Relaxed structures from a DFT study of O on an inner site of N in free-standing monolayer WSi2N4

They can include metastable forms and reference structures, such as a clean host or a free molecule. Learned potentials proposed many of the starting structures, and made any amorphous part.

A slab (N143OSi72W36, charge -2, net moment 1 μB), relaxed in r2SCAN+rVV10:
252
Lattice="17.354 0 0 -8.677 15.029 0 0 0 23" pbc="T T F"
N 1.448 0.834 7.525
N 4.338 0.835 7.536
N 7.23 0.836 7.536
N 10.123 0.836 7.537
N 13.015 0.835 7.536
N 15.905 0.834 7.525
N 0 3.343 7.525
N 2.892 3.34 7.534
N 5.784 3.34 7.537
N 8.677 3.34 7.536
N 11.569 3.34 7.537
N 14.461 3.34 7.534
N -1.447 5.845 7.537
N 1.446 5.845 7.536
N 4.338 5.844 7.537
N 7.231 5.845 7.536
N 10.123 5.845 7.536
N 13.015 5.844 7.538
N -2.893 8.349 7.537
N 0 8.349 7.537
N 2.892 8.349 7.537
N 5.785 8.349 7.536
N 8.677 8.35 7.536
N 11.569 8.349 7.536
N -4.34 10.854 7.537
N -1.447 10.854 7.536
N 1.446 10.854 7.536
N 4.339 10.854 7.537
N 7.231 10.855 7.537
N 10.122 10.855 7.537
N -5.785 13.359 7.536
N -2.893 13.36 7.536
N 0 13.359 7.536
N 2.892 13.359 7.536
N 5.784 13.359 7.536
N 8.677 13.359 7.534
Si 0 1.67 8.026
Si 2.891 1.67 8.042
Si 5.783 1.67 8.047
Si 8.677 1.67 8.045
Si 11.57 1.67 8.047
Si 14.462 1.67 8.042
Si -1.446 4.174 8.042
Si 1.446 4.174 8.042
Si 4.338 4.175 8.048
Si 7.23 4.175 8.045
Si 10.123 4.175 8.045
Si 13.016 4.174 8.048
Si -2.893 6.679 8.047
Si 0 6.679 8.047
Si 2.892 6.679 8.047
Si 5.784 6.679 8.045
Si 8.677 6.68 8.044
Si 11.569 6.679 8.046
Si -4.339 9.184 8.045
Si -1.447 9.184 8.045
Si 1.446 9.184 8.045
Si 4.338 9.184 8.045
Si 7.231 9.185 8.045
Si 10.123 9.185 8.045
Si -5.786 11.69 8.047
Si -2.893 11.69 8.045
Si 0 11.689 8.045
Si 2.892 11.69 8.045
Si 5.785 11.69 8.047
Si 8.677 11.69 8.048
Si -7.232 14.195 8.042
Si -4.34 14.195 8.047
Si -1.447 14.195 8.045
Si 1.446 14.195 8.045
Si 4.339 14.195 8.046
Si 7.231 14.195 8.042
N -0.002 1.669 9.747
N 2.889 1.673 9.769
N 5.781 1.673 9.773
N 8.675 1.669 9.771
N 11.574 1.67 9.773
N 14.466 1.676 9.769
N -1.447 4.168 9.769
N 1.447 4.171 9.769
N 4.334 4.172 9.774
N 7.231 4.175 9.772
N 10.124 4.177 9.772
N 13.017 4.172 9.774
N -2.892 6.677 9.773
N -0.002 6.675 9.773
N 2.892 6.675 9.773
N 5.784 6.68 9.772
N 8.675 6.679 9.771
N 11.571 6.678 9.772
N -4.34 9.183 9.772
N -1.445 9.183 9.772
N 1.446 9.185 9.772
N 4.337 9.184 9.771
N 7.233 9.185 9.772
N 10.122 9.187 9.772
N -5.786 11.692 9.773
N -2.894 11.691 9.772
N -0.002 11.688 9.771
N 2.894 11.689 9.772
N 5.787 11.694 9.773
N 8.675 11.692 9.774
N -7.237 14.198 9.769
N -4.343 14.195 9.772
N -1.446 14.194 9.771
N 1.447 14.196 9.772
N 4.34 14.195 9.772
N 7.238 14.196 9.769
W -0.001 0.01 11.008
W 2.884 0.005 11.024
W 5.781 0.001 11.021
W 8.677 0.001 11.021
W 11.572 0.001 11.022
W 14.469 0.004 11.024
W -1.438 2.5 11.008
W 1.437 2.5 11.007
W 4.33 2.503 11.026
W 7.229 2.505 11.021
W 10.125 2.505 11.021
W 13.023 2.504 11.027
W -2.888 5.004 11.026
W 0 5.001 11.024
W 2.887 5.004 11.026
W 5.782 5.008 11.023
W 8.677 5.01 11.022
W 11.572 5.008 11.023
W -4.338 7.513 11.021
W -1.446 7.511 11.022
W 1.445 7.511 11.022
W 4.337 7.513 11.021
W 7.23 7.515 11.022
W 10.123 7.515 11.021
W -5.786 10.021 11.021
W -2.893 10.019 11.021
W 0 10.019 11.021
W 2.892 10.019 11.021
W 5.785 10.021 11.021
W 8.677 10.023 11.023
W -7.234 12.532 11.026
W -4.342 12.526 11.022
W -1.447 12.525 11.021
W 1.447 12.525 11.021
W 4.341 12.527 11.022
W 7.233 12.532 11.026
O -0.002 1.669 12.192
N 2.87 1.668 12.276
N 5.783 1.673 12.268
N 8.675 1.67 12.269
N 11.571 1.671 12.268
N 14.484 1.67 12.277
N -1.433 4.155 12.277
N 1.433 4.157 12.276
N 4.333 4.172 12.273
N 7.231 4.174 12.27
N 10.123 4.176 12.27
N 13.018 4.172 12.274
N -2.894 6.68 12.268
N -0.002 6.676 12.268
N 2.894 6.677 12.268
N 5.784 6.681 12.27
N 8.675 6.679 12.27
N 11.571 6.679 12.27
N -4.341 9.183 12.269
N -1.445 9.183 12.269
N 1.446 9.185 12.269
N 4.337 9.183 12.269
N 7.232 9.185 12.27
N 10.123 9.187 12.27
N -5.785 11.689 12.268
N -2.894 11.691 12.269
N -0.002 11.689 12.27
N 2.894 11.689 12.269
N 5.786 11.691 12.268
N 8.675 11.693 12.273
N -7.242 14.216 12.277
N -4.343 14.195 12.268
N -1.446 14.194 12.269
N 1.447 14.197 12.269
N 4.34 14.195 12.269
N 7.242 14.215 12.277
Si 2.836 1.657 14.025
Si 5.772 1.669 14
Si 8.677 1.669 14
Si 11.581 1.669 14.001
Si 14.517 1.657 14.026
Si -1.408 4.132 14.025
Si 1.407 4.132 14.024
Si 4.322 4.165 14.006
Si 7.226 4.173 14.001
Si 10.127 4.173 14.001
Si 13.032 4.165 14.007
Si -2.886 6.67 14
Si 0 6.664 14.004
Si 2.885 6.67 14
Si 5.78 6.677 14.001
Si 8.677 6.68 14.001
Si 11.573 6.677 14.001
Si -4.338 9.185 14
Si -1.446 9.18 14.001
Si 1.445 9.18 14.001
Si 4.338 9.185 14
Si 7.231 9.189 14.001
Si 10.122 9.189 14.001
Si -5.79 11.7 14
Si -2.896 11.692 14.001
Si 0 11.689 14.001
Si 2.895 11.692 14.001
Si 5.789 11.7 14
Si 8.677 11.709 14.007
Si -7.248 14.249 14.025
Si -4.352 14.202 14.004
Si -1.45 14.196 14.001
Si 1.45 14.196 14.001
Si 4.351 14.202 14.005
Si 7.248 14.249 14.025
N 4.334 0.84 14.491
N 7.229 0.837 14.501
N 10.124 0.837 14.501
N 13.019 0.84 14.493
N 2.885 3.336 14.509
N 5.781 3.34 14.502
N 8.677 3.34 14.503
N 11.572 3.34 14.503
N 14.468 3.335 14.51
N -1.449 5.838 14.491
N 1.448 5.838 14.491
N 4.337 5.842 14.502
N 7.23 5.844 14.503
N 10.123 5.845 14.504
N 13.016 5.842 14.502
N -2.894 8.347 14.501
N 0 8.345 14.501
N 2.893 8.347 14.501
N 5.785 8.349 14.503
N 11.568 8.349 14.503
N 8.677 8.35 14.503
N -4.341 10.855 14.501
N -1.448 10.854 14.502
N 1.447 10.854 14.502
N 4.341 10.855 14.501
N 7.232 10.857 14.502
N 10.121 10.857 14.502
N -5.792 13.36 14.492
N -2.896 13.361 14.501
N 0 13.36 14.502
N 2.895 13.361 14.501
N 5.791 13.36 14.492
N 8.677 13.368 14.508
N 1.459 0.828 14.595
N 15.894 0.828 14.596
N 0 3.355 14.594
Si 0 1.671 15.475

A slab (N143OSi72W36, charge +1), relaxed in HSE06:
252
Lattice="17.3367 0 0 -8.6683 15.014 0 0 0 23" pbc="T T F"
N 1.442 0.836 8.041
N 4.333 0.835 8.037
N 7.223 0.835 8.036
N 10.113 0.835 8.036
N 13.004 0.835 8.037
N 15.894 0.836 8.041
N 0 3.334 8.041
N 2.89 3.337 8.032
N 5.779 3.337 8.036
N 8.668 3.337 8.036
N 11.557 3.337 8.036
N 14.446 3.337 8.032
N -1.445 5.837 8.037
N 1.445 5.837 8.037
N 4.334 5.839 8.036
N 7.224 5.839 8.036
N 10.113 5.839 8.036
N 13.002 5.839 8.036
N -2.89 8.341 8.036
N 0 8.34 8.037
N 2.889 8.341 8.036
N 5.779 8.341 8.036
N 8.668 8.341 8.036
N 11.557 8.341 8.036
N -4.335 10.844 8.036
N -1.445 10.843 8.036
N 1.445 10.843 8.036
N 4.335 10.844 8.036
N 7.224 10.843 8.036
N 10.113 10.843 8.036
N -5.78 13.347 8.037
N -2.891 13.346 8.037
N 0 13.346 8.036
N 2.89 13.346 8.037
N 5.78 13.347 8.037
N 8.668 13.345 8.032
Si 0 1.668 8.531
Si 2.891 1.67 8.514
Si 5.78 1.669 8.522
Si 8.668 1.669 8.523
Si 11.556 1.669 8.522
Si 14.446 1.67 8.514
Si -1.447 4.171 8.514
Si 1.447 4.171 8.514
Si 4.337 4.172 8.521
Si 7.224 4.171 8.523
Si 10.112 4.171 8.522
Si 13 4.172 8.521
Si -2.891 6.674 8.522
Si 0 6.673 8.522
Si 2.891 6.674 8.522
Si 5.78 6.673 8.523
Si 8.668 6.673 8.523
Si 11.556 6.673 8.523
Si -4.335 9.175 8.523
Si -1.445 9.175 8.523
Si 1.445 9.175 8.523
Si 4.335 9.175 8.523
Si 7.224 9.174 8.523
Si 10.113 9.174 8.523
Si -5.779 11.676 8.522
Si -2.89 11.677 8.523
Si 0 11.678 8.523
Si 2.889 11.677 8.523
Si 5.779 11.676 8.522
Si 8.668 11.675 8.521
Si -7.225 14.178 8.514
Si -4.334 14.18 8.522
Si -1.445 14.18 8.523
Si 1.444 14.18 8.523
Si 4.334 14.18 8.522
Si 7.224 14.178 8.514
N 0 1.668 10.278
N 2.884 1.678 10.256
N 5.777 1.669 10.259
N 8.668 1.669 10.259
N 11.559 1.669 10.259
N 14.452 1.678 10.256
N -1.451 4.161 10.256
N 1.451 4.161 10.256
N 4.334 4.17 10.259
N 7.223 4.171 10.259
N 10.113 4.171 10.259
N 13.003 4.17 10.259
N -2.89 6.671 10.259
N 0 6.668 10.259
N 2.889 6.671 10.259
N 5.779 6.673 10.259
N 8.668 6.673 10.259
N 11.558 6.673 10.259
N -4.335 9.175 10.259
N -1.445 9.174 10.259
N 1.445 9.174 10.259
N 4.334 9.175 10.259
N 7.224 9.175 10.259
N 10.113 9.175 10.259
N -5.78 11.678 10.259
N -2.891 11.678 10.259
N 0 11.678 10.26
N 2.891 11.678 10.259
N 5.78 11.678 10.259
N 8.668 11.678 10.259
N -7.235 14.179 10.256
N -4.339 14.183 10.259
N -1.446 14.181 10.259
N 1.446 14.181 10.259
N 4.339 14.183 10.259
N 7.235 14.179 10.256
W 2.885 0.003 11.499
W 5.778 0.001 11.5
W 8.668 0 11.501
W 11.559 0.001 11.5
W 14.452 0.003 11.499
W 1.459 2.511 11.495
W 4.336 2.504 11.501
W 7.224 2.503 11.501
W 10.113 2.503 11.501
W 13 2.504 11.501
W 15.878 2.511 11.495
W -2.892 5.006 11.501
W 0 4.999 11.499
W 2.891 5.006 11.501
W 5.78 5.005 11.501
W 8.668 5.005 11.501
W 11.557 5.005 11.501
W -4.335 7.507 11.501
W -1.445 7.506 11.5
W 1.445 7.506 11.5
W 4.335 7.507 11.501
W 7.224 7.507 11.501
W 10.113 7.507 11.501
W -5.779 10.009 11.501
W -2.89 10.009 11.501
W 0 10.009 11.501
W 2.89 10.009 11.501
W 5.779 10.009 11.501
W 8.668 10.008 11.501
W -7.224 12.509 11.501
W -4.335 12.512 11.5
W -1.445 12.512 11.501
W 1.445 12.512 11.501
W 4.335 12.512 11.5
W 7.224 12.509 11.501
W 8.668 14.998 11.495
N 2.883 1.672 12.741
N 5.777 1.668 12.742
N 8.668 1.668 12.743
N 11.559 1.668 12.742
N 14.453 1.672 12.741
N -1.445 4.164 12.741
N 1.445 4.164 12.741
N 4.334 4.17 12.744
N 7.223 4.17 12.743
N 10.113 4.17 12.743
N 13.003 4.17 12.744
N -2.889 6.672 12.742
N 0 6.667 12.74
N 2.889 6.672 12.742
N 5.778 6.673 12.743
N 8.668 6.673 12.743
N 11.558 6.673 12.743
N -4.334 9.175 12.743
N -1.445 9.174 12.742
N 1.445 9.174 12.742
N 4.334 9.175 12.743
N 7.224 9.176 12.743
N 10.113 9.176 12.743
N -5.78 11.679 12.742
N -2.891 11.678 12.742
N 0 11.678 12.742
N 2.891 11.678 12.742
N 5.78 11.679 12.742
N 8.668 11.678 12.744
N -7.23 14.183 12.741
N -4.339 14.183 12.741
N -1.446 14.181 12.742
N 1.446 14.181 12.742
N 4.339 14.183 12.741
N 7.23 14.183 12.741
O 0 1.668 12.809
Si 2.9 1.674 14.477
Si 5.783 1.669 14.478
Si 8.668 1.669 14.478
Si 11.554 1.669 14.478
Si 14.436 1.674 14.477
Si -1.455 4.178 14.477
Si 1.455 4.178 14.477
Si 4.34 4.174 14.48
Si 7.225 4.172 14.479
Si 10.111 4.172 14.479
Si 12.996 4.174 14.48
Si -2.893 6.676 14.478
Si 0 6.676 14.476
Si 2.892 6.676 14.478
Si 5.781 6.674 14.479
Si 8.668 6.673 14.479
Si 11.556 6.674 14.479
Si -4.335 9.175 14.479
Si -1.445 9.176 14.477
Si 1.445 9.176 14.477
Si 4.334 9.175 14.478
Si 7.223 9.173 14.479
Si 10.113 9.173 14.479
Si -5.778 11.674 14.478
Si -2.889 11.677 14.477
Si 0 11.678 14.477
Si 2.889 11.677 14.477
Si 5.778 11.674 14.478
Si 8.668 11.671 14.48
Si -7.223 14.168 14.477
Si -4.332 14.179 14.476
Si -1.444 14.18 14.477
Si 1.444 14.18 14.477
Si 4.332 14.179 14.476
Si 7.222 14.168 14.477
Si 0 1.668 14.558
N 1.442 0.836 14.951
N 4.333 0.834 14.964
N 7.223 0.834 14.966
N 10.113 0.834 14.966
N 13.004 0.834 14.964
N 15.894 0.836 14.951
N 0 3.334 14.951
N 2.89 3.337 14.968
N 5.779 3.336 14.968
N 8.668 3.336 14.967
N 11.557 3.336 14.968
N 14.446 3.337 14.968
N -1.444 5.837 14.964
N 1.444 5.837 14.964
N 4.334 5.839 14.968
N 7.223 5.839 14.967
N 10.113 5.839 14.967
N 13.002 5.839 14.968
N -2.889 8.341 14.966
N 0 8.34 14.965
N 2.889 8.341 14.966
N 5.778 8.341 14.967
N 8.668 8.341 14.967
N 11.558 8.341 14.967
N -4.334 10.844 14.966
N -1.445 10.843 14.965
N 1.445 10.843 14.965
N 4.334 10.844 14.966
N 7.223 10.843 14.968
N 10.113 10.843 14.968
N -5.78 13.347 14.964
N -2.891 13.346 14.965
N 0 13.346 14.965
N 2.89 13.346 14.965
N 5.78 13.347 14.964
N 8.668 13.345 14.968

A slab (N143OSi72W36, net moment 1 μB), relaxed in HSE06:
252
Lattice="17.3367 0 0 -8.6683 15.014 0 0 0 23" pbc="T T F"
N 1.447 0.833 7.72
N 4.335 0.834 7.733
N 7.223 0.835 7.736
N 10.113 0.835 7.736
N 13.001 0.834 7.733
N 15.889 0.833 7.72
N 0 3.34 7.72
N 2.891 3.337 7.73
N 5.779 3.337 7.737
N 8.668 3.337 7.737
N 11.558 3.337 7.737
N 14.446 3.337 7.73
N -1.445 5.84 7.733
N 1.445 5.84 7.733
N 4.335 5.839 7.737
N 7.224 5.839 7.737
N 10.113 5.839 7.737
N 13.002 5.839 7.737
N -2.89 8.341 7.736
N 0 8.341 7.734
N 2.89 8.341 7.736
N 5.779 8.341 7.737
N 8.668 8.341 7.737
N 11.557 8.341 7.737
N -4.335 10.843 7.736
N -1.445 10.843 7.735
N 1.445 10.843 7.735
N 4.335 10.843 7.736
N 7.224 10.843 7.737
N 10.113 10.843 7.737
N -5.778 13.345 7.733
N -2.889 13.346 7.734
N 0 13.346 7.735
N 2.889 13.346 7.734
N 5.778 13.345 7.733
N 8.668 13.344 7.73
Si 0 1.668 8.202
Si 2.89 1.668 8.22
Si 5.779 1.669 8.229
Si 8.668 1.669 8.23
Si 11.557 1.669 8.229
Si 14.446 1.668 8.22
Si -1.445 4.171 8.22
Si 1.445 4.171 8.22
Si 4.334 4.171 8.23
Si 7.224 4.171 8.231
Si 10.113 4.171 8.231
Si 13.002 4.171 8.23
Si -2.89 6.673 8.229
Si 0 6.673 8.227
Si 2.89 6.673 8.229
Si 5.779 6.673 8.231
Si 8.668 6.673 8.231
Si 11.557 6.673 8.231
Si -4.335 9.175 8.23
Si -1.445 9.175 8.228
Si 1.445 9.175 8.228
Si 4.334 9.175 8.23
Si 7.224 9.175 8.231
Si 10.113 9.175 8.231
Si -5.779 11.677 8.229
Si -2.89 11.677 8.228
Si 0 11.678 8.228
Si 2.889 11.677 8.228
Si 5.779 11.677 8.229
Si 8.668 11.677 8.23
Si -7.224 14.179 8.22
Si -4.334 14.18 8.227
Si -1.445 14.18 8.228
Si 1.445 14.18 8.228
Si 4.334 14.18 8.227
Si 7.223 14.179 8.22
N 0 1.668 9.932
N 2.886 1.673 9.955
N 5.776 1.67 9.963
N 8.668 1.669 9.963
N 11.561 1.67 9.963
N 14.451 1.673 9.955
N -1.447 4.165 9.955
N 1.447 4.165 9.955
N 4.332 4.169 9.964
N 7.222 4.171 9.964
N 10.114 4.171 9.964
N 13.005 4.169 9.964
N -2.889 6.669 9.963
N 0 6.67 9.96
N 2.889 6.669 9.963
N 5.779 6.672 9.964
N 8.668 6.673 9.964
N 11.558 6.672 9.964
N -4.335 9.175 9.963
N -1.445 9.174 9.962
N 1.445 9.174 9.962
N 4.335 9.175 9.963
N 7.224 9.176 9.964
N 10.112 9.176 9.964
N -5.782 11.68 9.963
N -2.89 11.678 9.962
N 0 11.678 9.962
N 2.89 11.678 9.962
N 5.782 11.68 9.963
N 8.668 11.68 9.964
N -7.23 14.181 9.955
N -4.337 14.181 9.96
N -1.446 14.181 9.962
N 1.445 14.181 9.962
N 4.336 14.181 9.96
N 7.229 14.181 9.955
W 0 0.009 11.183
W 2.884 0.003 11.201
W 5.777 0.001 11.203
W 8.668 0 11.204
W 11.56 0.001 11.203
W 14.453 0.003 11.201
W -1.437 2.498 11.183
W 1.437 2.498 11.183
W 4.328 2.502 11.207
W 7.222 2.502 11.205
W 10.114 2.502 11.205
W 13.008 2.502 11.207
W -2.886 5 11.207
W 0 4.998 11.201
W 2.886 5 11.207
W 5.777 5.003 11.207
W 8.668 5.004 11.206
W 11.56 5.003 11.207
W -4.334 7.506 11.205
W -1.445 7.505 11.203
W 1.444 7.505 11.203
W 4.333 7.506 11.205
W 7.223 7.507 11.206
W 10.113 7.507 11.206
W -5.78 10.011 11.205
W -2.89 10.009 11.204
W 0 10.009 11.203
W 2.89 10.009 11.204
W 5.78 10.011 11.205
W 8.668 10.012 11.207
W -7.226 12.517 11.207
W -4.336 12.513 11.203
W -1.445 12.512 11.203
W 1.445 12.512 11.203
W 4.336 12.513 11.203
W 7.226 12.517 11.207
O 0 1.668 12.367
N 2.863 1.666 12.447
N 5.776 1.669 12.445
N 8.668 1.668 12.446
N 11.56 1.669 12.445
N 14.473 1.666 12.447
N -1.43 4.149 12.447
N 1.43 4.149 12.447
N 4.329 4.168 12.449
N 7.222 4.17 12.448
N 10.114 4.17 12.448
N 13.007 4.168 12.449
N -2.889 6.671 12.445
N 0 6.668 12.442
N 2.888 6.671 12.445
N 5.777 6.672 12.448
N 8.668 6.673 12.448
N 11.559 6.672 12.448
N -4.334 9.175 12.446
N -1.445 9.174 12.445
N 1.445 9.174 12.445
N 4.334 9.175 12.446
N 7.223 9.177 12.448
N 10.113 9.177 12.448
N -5.781 11.68 12.445
N -2.891 11.678 12.445
N 0 11.678 12.445
N 2.891 11.678 12.445
N 5.78 11.68 12.445
N 8.668 11.683 12.449
N -7.235 14.203 12.447
N -4.338 14.182 12.442
N -1.446 14.181 12.445
N 1.446 14.181 12.445
N 4.338 14.182 12.442
N 7.235 14.203 12.447
Si 2.865 1.667 14.183
Si 5.773 1.668 14.178
Si 8.668 1.668 14.18
Si 11.563 1.668 14.178
Si 14.472 1.667 14.183
Si -1.432 4.15 14.183
Si 1.431 4.15 14.183
Si 4.329 4.167 14.184
Si 7.222 4.17 14.182
Si 10.115 4.17 14.182
Si 13.008 4.167 14.184
Si -2.887 6.668 14.178
Si 0 6.666 14.177
Si 2.886 6.668 14.178
Si 5.777 6.672 14.182
Si 8.668 6.673 14.182
Si 11.559 6.672 14.182
Si -4.334 9.175 14.18
Si -1.445 9.173 14.179
Si 1.444 9.173 14.179
Si 4.334 9.175 14.18
Si 7.224 9.177 14.182
Si 10.113 9.177 14.182
Si -5.781 11.683 14.178
Si -2.891 11.679 14.179
Si 0 11.678 14.179
Si 2.891 11.679 14.179
Si 5.781 11.683 14.178
Si 8.668 11.684 14.184
Si -7.235 14.202 14.183
Si -4.341 14.184 14.177
Si -1.447 14.181 14.179
Si 1.447 14.181 14.179
Si 4.34 14.184 14.177
Si 7.235 14.202 14.183
N 1.456 0.827 14.744
N 4.327 0.838 14.662
N 7.221 0.835 14.671
N 10.115 0.835 14.671
N 13.01 0.838 14.662
N 15.88 0.827 14.744
N 0 3.35 14.744
N 2.883 3.333 14.678
N 5.776 3.336 14.674
N 8.668 3.336 14.674
N 11.56 3.336 14.674
N 14.453 3.333 14.678
N -1.445 5.83 14.662
N 1.444 5.83 14.662
N 4.332 5.837 14.674
N 7.223 5.838 14.675
N 10.114 5.838 14.675
N 13.004 5.837 14.674
N -2.889 8.339 14.671
N 0 8.337 14.67
N 2.889 8.339 14.671
N 5.779 8.341 14.674
N 8.668 8.342 14.675
N 11.558 8.341 14.674
N -4.336 10.845 14.671
N -1.446 10.843 14.671
N 1.445 10.843 14.671
N 4.336 10.845 14.671
N 7.224 10.846 14.674
N 10.112 10.846 14.674
N -2.893 13.348 14.67
N 0 13.347 14.671
N 2.893 13.348 14.67
N -5.786 13.35 14.662
N 5.786 13.35 14.662
N 8.668 13.353 14.678
Si 0 1.668 15.28

A slab (N143OSi72W36, net moment 1 μB), relaxed in HSE06:
252
Lattice="17.3367 0 0 -8.6683 15.014 0 0 0 23" pbc="T T F"
N 1.442 0.836 8.041
N 4.334 0.835 8.033
N 7.223 0.834 8.032
N 10.113 0.834 8.032
N 13.003 0.835 8.032
N 15.895 0.835 8.04
N 0 3.333 8.039
N 2.89 3.337 8.03
N 5.779 3.337 8.032
N 8.668 3.337 8.032
N 11.558 3.337 8.032
N 14.446 3.337 8.029
N -1.445 5.838 8.033
N 1.445 5.838 8.032
N 4.334 5.839 8.032
N 7.224 5.839 8.032
N 10.113 5.839 8.032
N 13.002 5.839 8.032
N -2.89 8.341 8.032
N 0 8.34 8.033
N 2.889 8.341 8.032
N 5.779 8.341 8.032
N 8.668 8.341 8.032
N 11.558 8.341 8.032
N -4.334 10.843 8.032
N -1.445 10.843 8.032
N 1.445 10.843 8.031
N 4.334 10.844 8.032
N 7.223 10.843 8.032
N 10.113 10.843 8.032
N -5.779 13.346 8.033
N -2.89 13.346 8.033
N 0 13.346 8.031
N 2.89 13.346 8.032
N 5.779 13.346 8.032
N 8.668 13.345 8.03
Si 0 1.668 8.541
Si 2.891 1.67 8.521
Si 5.78 1.669 8.527
Si 8.668 1.669 8.527
Si 11.556 1.669 8.526
Si 14.446 1.669 8.519
Si -1.446 4.171 8.519
Si 1.447 4.171 8.521
Si 4.337 4.172 8.526
Si 7.224 4.171 8.527
Si 10.112 4.171 8.527
Si 13 4.172 8.527
Si -2.891 6.674 8.526
Si 0 6.674 8.527
Si 2.891 6.674 8.526
Si 5.78 6.673 8.527
Si 8.668 6.673 8.527
Si 11.557 6.673 8.527
Si -4.335 9.175 8.527
Si -1.445 9.176 8.527
Si 1.445 9.176 8.527
Si 4.334 9.175 8.527
Si 7.224 9.174 8.527
Si 10.113 9.174 8.527
Si -5.779 11.676 8.527
Si -2.889 11.677 8.527
Si 0 11.678 8.526
Si 2.889 11.677 8.527
Si 5.779 11.676 8.526
Si 8.668 11.675 8.526
Si -7.224 14.177 8.521
Si -4.333 14.179 8.527
Si -1.444 14.18 8.527
Si 1.444 14.18 8.526
Si 4.334 14.179 8.526
Si 7.224 14.177 8.521
N -0.003 1.671 10.283
N 2.889 1.674 10.258
N 5.78 1.67 10.26
N 8.668 1.67 10.26
N 11.558 1.667 10.26
N 14.451 1.677 10.257
N -1.451 4.163 10.257
N 1.452 4.167 10.258
N 4.333 4.173 10.26
N 7.224 4.17 10.26
N 10.114 4.171 10.26
N 13.001 4.172 10.261
N -2.888 6.673 10.26
N -0.002 6.67 10.26
N 2.89 6.672 10.259
N 5.78 6.674 10.26
N 8.667 6.674 10.26
N 11.557 6.671 10.26
N -4.335 9.175 10.26
N -1.445 9.173 10.259
N 1.446 9.175 10.26
N 4.333 9.176 10.26
N 7.223 9.173 10.26
N 10.114 9.175 10.26
N -5.78 11.675 10.26
N -2.888 11.678 10.26
N -0.001 11.678 10.259
N 2.889 11.676 10.259
N 5.78 11.678 10.259
N 8.666 11.677 10.26
N -7.228 14.176 10.258
N -4.339 14.183 10.26
N -1.445 14.179 10.26
N 1.447 14.181 10.259
N 4.336 14.183 10.26
N 7.23 14.175 10.258
W 2.886 0.002 11.498
W 5.779 -0.001 11.499
W 8.669 0 11.5
W 11.558 0 11.499
W 14.45 0.004 11.499
W 1.464 2.514 11.493
W 4.337 2.505 11.501
W 7.225 2.503 11.5
W 10.112 2.503 11.5
W 13 2.503 11.501
W 15.871 2.515 11.495
W -2.891 5.007 11.502
W -0.002 5.001 11.499
W 2.891 5.009 11.501
W 5.78 5.005 11.501
W 8.668 5.005 11.501
W 11.556 5.005 11.501
W -4.335 7.507 11.501
W -1.445 7.507 11.5
W 1.446 7.507 11.5
W 4.334 7.508 11.501
W 7.224 7.507 11.501
W 10.113 7.507 11.501
W -5.779 10.008 11.5
W -2.889 10.009 11.5
W 0 10.009 11.5
W 2.889 10.009 11.5
W 5.778 10.008 11.5
W 8.668 10.007 11.501
W -4.334 12.512 11.499
W -1.444 12.511 11.5
W 1.444 12.512 11.5
W 4.334 12.511 11.499
W 7.222 12.508 11.501
W 10.113 12.508 11.501
W 8.668 14.992 11.492
N 2.888 1.67 12.738
N 5.78 1.669 12.74
N 8.668 1.669 12.741
N 11.558 1.666 12.741
N 14.452 1.671 12.74
N -1.445 4.165 12.741
N 1.446 4.167 12.738
N 4.333 4.173 12.742
N 7.224 4.169 12.742
N 10.114 4.171 12.742
N 13.001 4.172 12.742
N -2.888 6.674 12.741
N -0.002 6.67 12.739
N 2.889 6.672 12.741
N 5.78 6.674 12.742
N 8.667 6.674 12.742
N 11.558 6.671 12.742
N -4.335 9.176 12.741
N -1.445 9.173 12.74
N 1.446 9.175 12.74
N 4.332 9.176 12.741
N 7.223 9.174 12.742
N 10.115 9.175 12.742
N -5.779 11.676 12.74
N -2.888 11.678 12.74
N -0.001 11.678 12.74
N 2.889 11.677 12.74
N 5.78 11.678 12.741
N 8.666 11.678 12.742
N -7.226 14.18 12.737
N -4.339 14.183 12.738
N -1.445 14.179 12.74
N 1.447 14.181 12.74
N 4.336 14.183 12.738
N 7.227 14.18 12.737
O -0.006 1.673 12.806
Si -0.001 1.669 14.544
Si 2.901 1.674 14.469
Si 5.782 1.669 14.472
Si 8.668 1.669 14.473
Si 11.554 1.669 14.473
Si 14.436 1.673 14.472
Si -1.455 4.178 14.473
Si 1.454 4.178 14.47
Si 4.34 4.174 14.474
Si 7.225 4.172 14.474
Si 10.111 4.171 14.474
Si 12.997 4.174 14.474
Si -2.892 6.676 14.473
Si 0 6.676 14.47
Si 2.892 6.676 14.473
Si 5.78 6.674 14.474
Si 8.668 6.673 14.474
Si 11.556 6.674 14.474
Si -4.335 9.175 14.474
Si -1.445 9.176 14.473
Si 1.445 9.176 14.472
Si 4.334 9.175 14.473
Si 7.223 9.173 14.474
Si 10.113 9.173 14.474
Si -5.778 11.674 14.472
Si -2.889 11.677 14.472
Si 0 11.678 14.472
Si 2.888 11.677 14.472
Si 5.778 11.674 14.473
Si 8.668 11.671 14.474
Si -7.223 14.167 14.468
Si -4.332 14.179 14.47
Si -1.444 14.18 14.472
Si 1.444 14.18 14.472
Si 4.332 14.178 14.47
Si 7.222 14.168 14.469
N 1.442 0.836 14.95
N 4.333 0.835 14.967
N 7.223 0.834 14.969
N 10.113 0.834 14.969
N 13.003 0.834 14.968
N 15.894 0.835 14.953
N 0 3.334 14.954
N 2.89 3.337 14.97
N 5.779 3.336 14.97
N 8.668 3.336 14.97
N 11.557 3.336 14.97
N 14.446 3.337 14.971
N -1.444 5.838 14.968
N 1.444 5.838 14.967
N 4.334 5.84 14.971
N 7.223 5.839 14.971
N 10.113 5.839 14.971
N 13.002 5.839 14.971
N -2.889 8.341 14.97
N 0 8.34 14.968
N 2.889 8.341 14.97
N 5.778 8.341 14.97
N 8.668 8.341 14.97
N 11.558 8.341 14.97
N -4.334 10.844 14.969
N -1.445 10.844 14.969
N 1.444 10.844 14.969
N 4.334 10.844 14.969
N 7.223 10.843 14.97
N 10.113 10.843 14.97
N -5.78 13.347 14.967
N -2.891 13.346 14.967
N 0 13.346 14.968
N 2.89 13.346 14.967
N 5.779 13.347 14.967
N 8.668 13.345 14.969
